Relaxed structures: P-3m1 PtSe2(0001) on Fddd TiSi2(010)

7 cells of PtSe2(0001) on 4 of TiSi2(010), with [1-540] along [100]; the film is strained by −0.5% and −3.2% in the plane and +2.9% along its normal. The learned potential PET-MAD placed the film on the substrate, for up to three pairs of terminations. DFT then relaxed up to 6 Å on each side of the interface, with the rest of the substrate held and the rest of the film rigid, and the same atoms of each slab alone.

The strained slab of P-3m1 PtSe2(0001) alone (21 Pt and 42 Se atoms), relaxed in r2SCAN+rVV10:
63
Lattice="9.5545 0 0 4.7772 8.5082 0 0 0 26.88" pbc="T T F"
Se 6.871 0.494 6.659
Se 10.282 1.711 6.659
Se 4.14 2.926 6.658
Se 7.553 4.141 6.657
Se 10.965 5.357 6.658
Se 4.822 6.572 6.658
Se 8.234 7.787 6.658
Pt 4.806 0.91 8.007
Pt 8.219 2.126 8.008
Pt 2.076 3.342 8.007
Pt 5.49 4.557 8.007
Pt 8.901 5.772 8.007
Pt 12.312 6.988 8.007
Pt 6.17 8.203 8.007
Se 8.882 0.112 9.336
Se 2.74 1.327 9.335
Se 6.152 2.542 9.335
Se 9.566 3.758 9.335
Se 3.424 4.973 9.335
Se 6.835 6.189 9.336
Se 10.247 7.404 9.336
Se 6.779 0.555 12.091
Se 10.192 1.771 12.091
Se 4.05 2.986 12.091
Se 7.462 4.202 12.091
Se 10.874 5.417 12.091
Se 4.732 6.633 12.091
Se 8.144 7.848 12.091
Pt 4.717 0.971 13.436
Pt 8.129 2.187 13.436
Pt 1.987 3.402 13.436
Pt 5.399 4.618 13.436
Pt 8.811 5.833 13.436
Pt 12.224 7.048 13.436
Pt 6.082 8.264 13.436
Se 8.796 0.171 14.78
Se 2.654 1.386 14.78
Se 6.067 2.602 14.78
Se 9.479 3.817 14.78
Se 3.337 5.033 14.78
Se 6.749 6.248 14.78
Se 10.161 7.464 14.78
Se 6.708 0.601 17.539
Se 10.12 1.816 17.539
Se 3.978 3.032 17.539
Se 7.39 4.247 17.539
Se 10.802 5.463 17.539
Se 4.66 6.678 17.539
Se 8.072 7.894 17.539
Pt 4.641 1.017 18.869
Pt 8.054 2.232 18.869
Pt 11.466 3.448 18.869
Pt 5.324 4.663 18.869
Pt 8.736 5.879 18.869
Pt 12.148 7.094 18.869
Pt 6.006 8.31 18.869
Se 8.719 0.218 20.223
Se 2.577 1.433 20.223
Se 5.989 2.649 20.223
Se 9.402 3.864 20.223
Se 3.26 5.08 20.223
Se 6.672 6.295 20.223
Se 10.084 7.51 20.223
